Relaxed structures from a DFT study of cyclo[CH2CH2CH2CHCHCH] adsorbed on Mo/N-terminated β-Mo2N(001)

They can include metastable forms and reference structures, such as a clean host or a free molecule. Learned potentials proposed many of the starting structures, and made any amorphous part.

A slab (C6H9Mo72N36), relaxed in rev-vdW-DF2 with the first 72 atoms held:
123
Lattice="12.0037 0 0 -3.0009 9.0027 0 0 0 27.5" pbc="T T F"
Mo 1.511 1.5 6
Mo 7.512 1.5 6
Mo -1.49 4.501 6
Mo 4.511 4.501 6
Mo 1.51 7.502 6
Mo 7.512 7.502 6
N 0.01 0 6.094
N 6.012 0 6.094
N 3.011 3.001 6.094
N 9.013 3.001 6.094
N 0.01 6.002 6.094
N 6.012 6.002 6.094
Mo 4.511 1.5 6.189
Mo 10.513 1.5 6.189
Mo 1.511 4.501 6.189
Mo 7.512 4.501 6.189
Mo -1.49 7.502 6.189
Mo 4.511 7.502 6.189
Mo 3.011 0 7.997
Mo 9.013 0 7.997
Mo 0.01 3.001 7.997
Mo 6.012 3.001 7.997
Mo 3.011 6.002 7.997
Mo 9.013 6.002 7.997
N 1.511 1.5 8.091
N 7.512 1.5 8.091
N -1.49 4.501 8.091
N 4.511 4.501 8.091
N 1.51 7.502 8.091
N 7.512 7.502 8.091
Mo 0.01 0 8.185
Mo 6.012 0 8.185
Mo 3.011 3.001 8.185
Mo 9.013 3.001 8.185
Mo 0.01 6.002 8.185
Mo 6.012 6.002 8.185
Mo 4.511 1.5 9.993
Mo 10.513 1.5 9.993
Mo 1.511 4.501 9.993
Mo 7.512 4.501 9.993
Mo -1.49 7.502 9.993
Mo 4.511 7.502 9.993
N 3.011 0 10.088
N 9.013 0 10.088
N 0.01 3.001 10.088
N 6.012 3.001 10.088
N 3.011 6.002 10.088
N 9.013 6.002 10.088
Mo 1.511 1.5 10.182
Mo 7.512 1.5 10.182
Mo -1.49 4.501 10.182
Mo 4.511 4.501 10.182
Mo 1.51 7.502 10.182
Mo 7.512 7.502 10.182
Mo 0.01 0 11.99
Mo 6.012 0 11.99
Mo 3.011 3.001 11.99
Mo 9.013 3.001 11.99
Mo 0.01 6.002 11.99
Mo 6.012 6.002 11.99
N 4.511 1.5 12.084
N 10.513 1.5 12.084
N 1.511 4.501 12.084
N 7.512 4.501 12.084
N -1.49 7.502 12.084
N 4.511 7.502 12.084
Mo 3.011 0 12.178
Mo 9.013 0 12.178
Mo 0.01 3.001 12.178
Mo 6.012 3.001 12.178
Mo 3.011 6.002 12.178
Mo 9.013 6.002 12.178
N 9.016 2.991 14.038
N 5.997 0.014 14.061
N 3.011 3.011 14.058
Mo -1.489 4.489 14.118
N 0.002 6.002 14.051
N 6.007 6.014 14.069
N -2.985 8.998 14.056
Mo 1.52 1.491 14.155
Mo 7.527 1.513 14.168
Mo 4.516 4.52 14.154
Mo 7.493 4.492 14.213
Mo 1.499 7.514 14.158
Mo 4.511 7.531 14.247
Mo 7.496 7.494 14.169
Mo 4.47 1.484 14.256
Mo 10.505 1.484 14.258
Mo 1.51 4.508 14.255
Mo -1.463 7.527 14.252
Mo 0.009 0.036 16.048
Mo 9.023 0.006 16.002
Mo 0.027 2.991 15.985
Mo 6.041 3.056 15.997
Mo 0.059 6.042 16.046
Mo 2.987 6.015 15.968
Mo 0.007 8.999 15.981
Mo 6.006 0.004 16.052
Mo 2.945 2.984 16.055
Mo 8.953 3.07 16.072
Mo 6.048 5.9 16.138
Mo 8.993 5.939 16.094
N -1.381 4.486 16.225
N 7.514 1.49 16.31
N 4.403 4.497 16.266
N 7.515 7.529 16.282
N 1.512 1.466 16.355
N 1.518 7.538 16.359
C 6.783 4.513 17.763
C 8.259 4.53 17.805
H 6.346 3.475 17.987
H 8.77 3.536 18.086
H 5.631 6.44 18.051
C 8.964 5.693 18.32
C 6.034 5.514 18.629
H 9.989 5.484 18.645
H 7.978 7.617 18.683
H 5.101 5.071 19.006
C 8.212 6.678 19.212
C 6.905 6.088 19.75
H 8.86 6.959 20.058
H 6.341 6.853 20.308
H 7.126 5.264 20.452

A slab (C6H9Mo72N36), relaxed in rev-vdW-DF2 with the first 72 atoms held:
123
Lattice="12.0037 0 0 -3.0009 9.0027 0 0 0 27.5" pbc="T T F"
Mo 1.511 1.5 6
Mo 7.512 1.5 6
Mo -1.49 4.501 6
Mo 4.511 4.501 6
Mo 1.51 7.502 6
Mo 7.512 7.502 6
N 0.01 0 6.094
N 6.012 0 6.094
N 3.011 3.001 6.094
N 9.013 3.001 6.094
N 0.01 6.002 6.094
N 6.012 6.002 6.094
Mo 4.511 1.5 6.189
Mo 10.513 1.5 6.189
Mo 1.511 4.501 6.189
Mo 7.512 4.501 6.189
Mo -1.49 7.502 6.189
Mo 4.511 7.502 6.189
Mo 3.011 0 7.997
Mo 9.013 0 7.997
Mo 0.01 3.001 7.997
Mo 6.012 3.001 7.997
Mo 3.011 6.002 7.997
Mo 9.013 6.002 7.997
N 1.511 1.5 8.091
N 7.512 1.5 8.091
N -1.49 4.501 8.091
N 4.511 4.501 8.091
N 1.51 7.502 8.091
N 7.512 7.502 8.091
Mo 0.01 0 8.185
Mo 6.012 0 8.185
Mo 3.011 3.001 8.185
Mo 9.013 3.001 8.185
Mo 0.01 6.002 8.185
Mo 6.012 6.002 8.185
Mo 4.511 1.5 9.993
Mo 10.513 1.5 9.993
Mo 1.511 4.501 9.993
Mo 7.512 4.501 9.993
Mo -1.49 7.502 9.993
Mo 4.511 7.502 9.993
N 3.011 0 10.088
N 9.013 0 10.088
N 0.01 3.001 10.088
N 6.012 3.001 10.088
N 3.011 6.002 10.088
N 9.013 6.002 10.088
Mo 1.511 1.5 10.182
Mo 7.512 1.5 10.182
Mo -1.49 4.501 10.182
Mo 4.511 4.501 10.182
Mo 1.51 7.502 10.182
Mo 7.512 7.502 10.182
Mo 0.01 0 11.99
Mo 6.012 0 11.99
Mo 3.011 3.001 11.99
Mo 9.013 3.001 11.99
Mo 0.01 6.002 11.99
Mo 6.012 6.002 11.99
N 4.511 1.5 12.084
N 10.513 1.5 12.084
N 1.511 4.501 12.084
N 7.512 4.501 12.084
N -1.49 7.502 12.084
N 4.511 7.502 12.084
Mo 3.011 0 12.178
Mo 9.013 0 12.178
Mo 0.01 3.001 12.178
Mo 6.012 3.001 12.178
Mo 3.011 6.002 12.178
Mo 9.013 6.002 12.178
N 9.016 2.99 14.037
N 6 0.013 14.065
N 3.011 3.006 14.055
Mo -1.493 4.49 14.125
Mo 4.506 4.521 14.134
N 0.004 5.999 14.054
N 6.003 6.021 14.053
N -2.983 8.997 14.059
Mo 1.52 1.49 14.159
Mo 7.526 1.515 14.173
Mo 7.499 4.488 14.22
Mo 1.498 7.516 14.162
Mo 7.491 7.499 14.169
Mo 4.48 1.483 14.261
Mo 10.506 1.48 14.266
Mo 1.511 4.501 14.257
Mo -1.461 7.521 14.256
Mo 4.523 7.517 14.257
Mo 0.008 0.016 16.05
Mo 9.028 0.013 16.011
Mo 0.024 2.988 15.981
Mo 6.036 3.062 15.991
Mo 0.068 6.033 16.049
Mo 3.001 6.017 15.973
Mo 0.011 8.999 15.979
Mo 2.951 2.984 16.052
Mo 8.946 3.078 16.087
Mo 6.081 5.872 16.106
Mo 8.988 5.944 16.1
Mo 3.017 8.983 16.056
N -1.384 4.487 16.23
N 4.414 4.505 16.248
N 7.505 1.492 16.314
N 7.497 7.525 16.293
N 1.513 1.461 16.354
N 1.518 7.533 16.362
C 8.238 4.522 17.797
H 6.328 3.482 17.935
C 6.754 4.557 17.86
H 8.756 3.508 18.055
C 8.983 5.65 18.326
H 6.44 7.29 18.531
H 10.023 5.419 18.584
C 6.188 5.228 19.126
H 5.088 5.295 19.063
H 8.73 7.608 19.226
C 6.8 6.617 19.329
C 8.333 6.584 19.338
H 6.419 4.593 20.007
H 8.662 6.245 20.34
H 6.439 7.047 20.277

A slab (C6H9Mo72N36), relaxed in rev-vdW-DF2 with the first 72 atoms held:
123
Lattice="12.0037 0 0 -3.0009 9.0027 0 0 0 27.5" pbc="T T F"
Mo 1.511 1.5 6
Mo 7.512 1.5 6
Mo -1.49 4.501 6
Mo 4.511 4.501 6
Mo 1.51 7.502 6
Mo 7.512 7.502 6
N 0.01 0 6.094
N 6.012 0 6.094
N 3.011 3.001 6.094
N 9.013 3.001 6.094
N 0.01 6.002 6.094
N 6.012 6.002 6.094
Mo 4.511 1.5 6.189
Mo 10.513 1.5 6.189
Mo 1.511 4.501 6.189
Mo 7.512 4.501 6.189
Mo -1.49 7.502 6.189
Mo 4.511 7.502 6.189
Mo 3.011 0 7.997
Mo 9.013 0 7.997
Mo 0.01 3.001 7.997
Mo 6.012 3.001 7.997
Mo 3.011 6.002 7.997
Mo 9.013 6.002 7.997
N 1.511 1.5 8.091
N 7.512 1.5 8.091
N -1.49 4.501 8.091
N 4.511 4.501 8.091
N 1.51 7.502 8.091
N 7.512 7.502 8.091
Mo 0.01 0 8.185
Mo 6.012 0 8.185
Mo 3.011 3.001 8.185
Mo 9.013 3.001 8.185
Mo 0.01 6.002 8.185
Mo 6.012 6.002 8.185
Mo 4.511 1.5 9.993
Mo 10.513 1.5 9.993
Mo 1.511 4.501 9.993
Mo 7.512 4.501 9.993
Mo -1.49 7.502 9.993
Mo 4.511 7.502 9.993
N 3.011 0 10.088
N 9.013 0 10.088
N 0.01 3.001 10.088
N 6.012 3.001 10.088
N 3.011 6.002 10.088
N 9.013 6.002 10.088
Mo 1.511 1.5 10.182
Mo 7.512 1.5 10.182
Mo -1.49 4.501 10.182
Mo 4.511 4.501 10.182
Mo 1.51 7.502 10.182
Mo 7.512 7.502 10.182
Mo 0.01 0 11.99
Mo 6.012 0 11.99
Mo 3.011 3.001 11.99
Mo 9.013 3.001 11.99
Mo 0.01 6.002 11.99
Mo 6.012 6.002 11.99
N 4.511 1.5 12.084
N 10.513 1.5 12.084
N 1.511 4.501 12.084
N 7.512 4.501 12.084
N -1.49 7.502 12.084
N 4.511 7.502 12.084
Mo 3.011 0 12.178
Mo 9.013 0 12.178
Mo 0.01 3.001 12.178
Mo 6.012 3.001 12.178
Mo 3.011 6.002 12.178
Mo 9.013 6.002 12.178
N 0.014 0.001 14.037
Mo 1.521 1.504 14.04
N 3.021 3.007 14.022
N 9.018 3 14.067
N 0.013 6.001 14.063
N 6.018 6.004 14.078
N 3.016 8.998 14.058
Mo 7.516 1.5 14.163
Mo -1.496 4.508 14.174
Mo 4.484 4.483 14.183
Mo 1.515 7.496 14.162
Mo 7.516 7.523 14.179
Mo 4.533 1.517 14.252
Mo 10.521 1.498 14.265
Mo 1.525 4.506 14.279
Mo 7.506 4.49 14.269
Mo -1.489 7.5 14.266
Mo 4.51 7.487 14.268
Mo 9.01 0.003 15.985
Mo 0.02 3.012 15.964
Mo 6.045 3.016 15.977
Mo 3.012 6.022 15.999
Mo 9.01 5.994 15.974
Mo 3.033 8.981 16.045
Mo 3.007 0.052 16.055
N 1.459 1.502 16.093
Mo 3.07 2.978 16.127
Mo 9.024 2.978 16.062
Mo 0.007 5.99 16.052
Mo 6.011 5.985 16.074
Mo 8.975 8.933 16.057
N 7.509 1.495 16.335
N 4.522 4.504 16.344
N 10.496 4.511 16.344
N 1.513 7.49 16.327
N 7.477 7.474 16.355
H 0.505 0.144 18.125
H 0.415 2.757 18.081
C 3.366 1.616 18.244
C 2.74 0.303 18.279
H 4.449 1.651 18.382
C 2.638 2.846 18.367
H 0.41 8.529 18.669
H 3.224 3.684 18.761
C 1.34 0.241 18.886
C 1.214 2.766 18.886
H 0.976 3.666 19.474
H -1.77 8.33 19.49
C 0.983 1.489 19.701
H -0.061 1.431 20.047
H 1.63 1.525 20.595

A slab (C6H9Mo72N36), relaxed in rev-vdW-DF2 with the first 72 atoms held:
123
Lattice="12.0037 0 0 -3.0009 9.0027 0 0 0 27.5" pbc="T T F"
Mo 1.511 1.5 6
Mo 7.512 1.5 6
Mo -1.49 4.501 6
Mo 4.511 4.501 6
Mo 1.51 7.502 6
Mo 7.512 7.502 6
N 0.01 0 6.094
N 6.012 0 6.094
N 3.011 3.001 6.094
N 9.013 3.001 6.094
N 0.01 6.002 6.094
N 6.012 6.002 6.094
Mo 4.511 1.5 6.189
Mo 10.513 1.5 6.189
Mo 1.511 4.501 6.189
Mo 7.512 4.501 6.189
Mo -1.49 7.502 6.189
Mo 4.511 7.502 6.189
Mo 3.011 0 7.997
Mo 9.013 0 7.997
Mo 0.01 3.001 7.997
Mo 6.012 3.001 7.997
Mo 3.011 6.002 7.997
Mo 9.013 6.002 7.997
N 1.511 1.5 8.091
N 7.512 1.5 8.091
N -1.49 4.501 8.091
N 4.511 4.501 8.091
N 1.51 7.502 8.091
N 7.512 7.502 8.091
Mo 0.01 0 8.185
Mo 6.012 0 8.185
Mo 3.011 3.001 8.185
Mo 9.013 3.001 8.185
Mo 0.01 6.002 8.185
Mo 6.012 6.002 8.185
Mo 4.511 1.5 9.993
Mo 10.513 1.5 9.993
Mo 1.511 4.501 9.993
Mo 7.512 4.501 9.993
Mo -1.49 7.502 9.993
Mo 4.511 7.502 9.993
N 3.011 0 10.088
N 9.013 0 10.088
N 0.01 3.001 10.088
N 6.012 3.001 10.088
N 3.011 6.002 10.088
N 9.013 6.002 10.088
Mo 1.511 1.5 10.182
Mo 7.512 1.5 10.182
Mo -1.49 4.501 10.182
Mo 4.511 4.501 10.182
Mo 1.51 7.502 10.182
Mo 7.512 7.502 10.182
Mo 0.01 0 11.99
Mo 6.012 0 11.99
Mo 3.011 3.001 11.99
Mo 9.013 3.001 11.99
Mo 0.01 6.002 11.99
Mo 6.012 6.002 11.99
N 4.511 1.5 12.084
N 10.513 1.5 12.084
N 1.511 4.501 12.084
N 7.512 4.501 12.084
N -1.49 7.502 12.084
N 4.511 7.502 12.084
Mo 3.011 0 12.178
Mo 9.013 0 12.178
Mo 0.01 3.001 12.178
Mo 6.012 3.001 12.178
Mo 3.011 6.002 12.178
Mo 9.013 6.002 12.178
N 9.014 2.999 14.033
N 6.008 6.003 14.033
N 6.004 0.006 14.059
Mo 7.526 1.503 14.136
N 3.008 2.999 14.058
Mo -1.484 4.479 14.141
Mo 4.512 4.498 14.144
N 0.011 5.997 14.058
N -2.977 8.99 14.059
Mo 1.522 1.491 14.163
Mo 10.526 1.485 14.249
Mo 1.509 7.504 14.159
Mo 7.525 7.486 14.153
Mo 4.495 1.492 14.264
Mo 1.498 4.493 14.268
Mo 7.494 4.5 14.259
Mo -1.481 7.502 14.267
Mo 4.512 7.515 14.257
Mo 9.028 0.016 15.985
Mo 0.015 2.979 15.988
Mo 2.996 6.006 15.978
Mo 0.014 8.998 15.983
Mo 0.006 0.027 16.051
Mo 2.987 3.009 16.054
Mo 9 3.022 16.085
Mo 6.091 3.096 16.055
Mo 8.925 5.903 16.078
Mo 0.034 6.023 16.054
Mo 5.955 6.07 16.054
Mo 3.006 8.981 16.052
N 1.529 1.485 16.348
N 7.516 1.457 16.263
N -1.416 4.487 16.263
N 4.483 4.522 16.274
N 7.519 7.521 16.285
N 1.511 7.513 16.352
C 8.11 4.048 17.925
H 8.927 3.231 18.084
H 5.747 6.383 18.09
C 6.743 3.576 18.185
C 8.571 5.385 18.266
H 6.749 2.518 18.491
H 9.628 5.41 18.569
H 4.822 4.239 18.958
C 6.195 5.916 19.022
H 7.86 7.307 18.982
C 5.896 4.425 19.123
C 7.681 6.234 19.16
H 5.621 6.468 19.786
H 6.105 4.123 20.169
H 7.956 6.046 20.217

A slab (C6H9Mo72N36), relaxed in rev-vdW-DF2 with the first 72 atoms held:
123
Lattice="12.0037 0 0 -3.0009 9.0027 0 0 0 27.5" pbc="T T F"
Mo 1.511 1.5 6
Mo 7.512 1.5 6
Mo -1.49 4.501 6
Mo 4.511 4.501 6
Mo 1.51 7.502 6
Mo 7.512 7.502 6
N 0.01 0 6.094
N 6.012 0 6.094
N 3.011 3.001 6.094
N 9.013 3.001 6.094
N 0.01 6.002 6.094
N 6.012 6.002 6.094
Mo 4.511 1.5 6.189
Mo 10.513 1.5 6.189
Mo 1.511 4.501 6.189
Mo 7.512 4.501 6.189
Mo -1.49 7.502 6.189
Mo 4.511 7.502 6.189
Mo 3.011 0 7.997
Mo 9.013 0 7.997
Mo 0.01 3.001 7.997
Mo 6.012 3.001 7.997
Mo 3.011 6.002 7.997
Mo 9.013 6.002 7.997
N 1.511 1.5 8.091
N 7.512 1.5 8.091
N -1.49 4.501 8.091
N 4.511 4.501 8.091
N 1.51 7.502 8.091
N 7.512 7.502 8.091
Mo 0.01 0 8.185
Mo 6.012 0 8.185
Mo 3.011 3.001 8.185
Mo 9.013 3.001 8.185
Mo 0.01 6.002 8.185
Mo 6.012 6.002 8.185
Mo 4.511 1.5 9.993
Mo 10.513 1.5 9.993
Mo 1.511 4.501 9.993
Mo 7.512 4.501 9.993
Mo -1.49 7.502 9.993
Mo 4.511 7.502 9.993
N 3.011 0 10.088
N 9.013 0 10.088
N 0.01 3.001 10.088
N 6.012 3.001 10.088
N 3.011 6.002 10.088
N 9.013 6.002 10.088
Mo 1.511 1.5 10.182
Mo 7.512 1.5 10.182
Mo -1.49 4.501 10.182
Mo 4.511 4.501 10.182
Mo 1.51 7.502 10.182
Mo 7.512 7.502 10.182
Mo 0.01 0 11.99
Mo 6.012 0 11.99
Mo 3.011 3.001 11.99
Mo 9.013 3.001 11.99
Mo 0.01 6.002 11.99
Mo 6.012 6.002 11.99
N 4.511 1.5 12.084
N 10.513 1.5 12.084
N 1.511 4.501 12.084
N 7.512 4.501 12.084
N -1.49 7.502 12.084
N 4.511 7.502 12.084
Mo 3.011 0 12.178
Mo 9.013 0 12.178
Mo 0.01 3.001 12.178
Mo 6.012 3.001 12.178
Mo 3.011 6.002 12.178
Mo 9.013 6.002 12.178
N 9.018 2.99 14.022
N 6.008 6.011 14.045
N 6.009 0.014 14.061
N 3.022 3.006 14.054
Mo 10.495 4.485 14.133
N 0.011 5.998 14.055
N -2.983 8.996 14.063
Mo 1.517 1.49 14.161
Mo 4.469 1.468 14.243
Mo 7.526 1.533 14.188
Mo 4.525 4.502 14.154
Mo 7.544 4.509 14.23
Mo 1.503 7.51 14.156
Mo 7.507 7.483 14.176
Mo 10.503 1.48 14.27
Mo 1.509 4.494 14.257
Mo -1.464 7.512 14.259
Mo 4.515 7.518 14.26
Mo 3.018 0.009 15.982
Mo 0.03 2.99 15.975
Mo 2.954 2.971 16.048
Mo 8.982 5.932 16.022
Mo 2.989 6.024 15.988
Mo 6.007 8.969 16.004
Mo 0.013 0.011 16.054
Mo 6.034 3.067 16.133
Mo 6.058 5.946 16.074
Mo 0.072 6.026 16.053
Mo 3.005 8.992 16.054
Mo 8.959 3.093 16.165
N -1.388 4.497 16.235
N 7.534 1.469 16.294
N 4.408 4.521 16.258
N 7.528 7.508 16.318
N 1.503 1.468 16.36
N 1.508 7.541 16.356
C 6.797 4.495 17.786
C 8.273 4.462 17.847
H 5.678 2.522 18.023
H 8.787 5.471 18.039
H 6.372 5.519 18.082
C 8.982 3.323 18.403
C 6.041 3.464 18.609
H 8.019 1.383 18.75
H 10.001 3.542 18.736
H 5.088 3.887 18.959
C 8.216 2.332 19.277
C 6.881 2.902 19.761
H 8.838 2.073 20.149
H 6.307 2.129 20.297
H 7.061 3.73 20.469
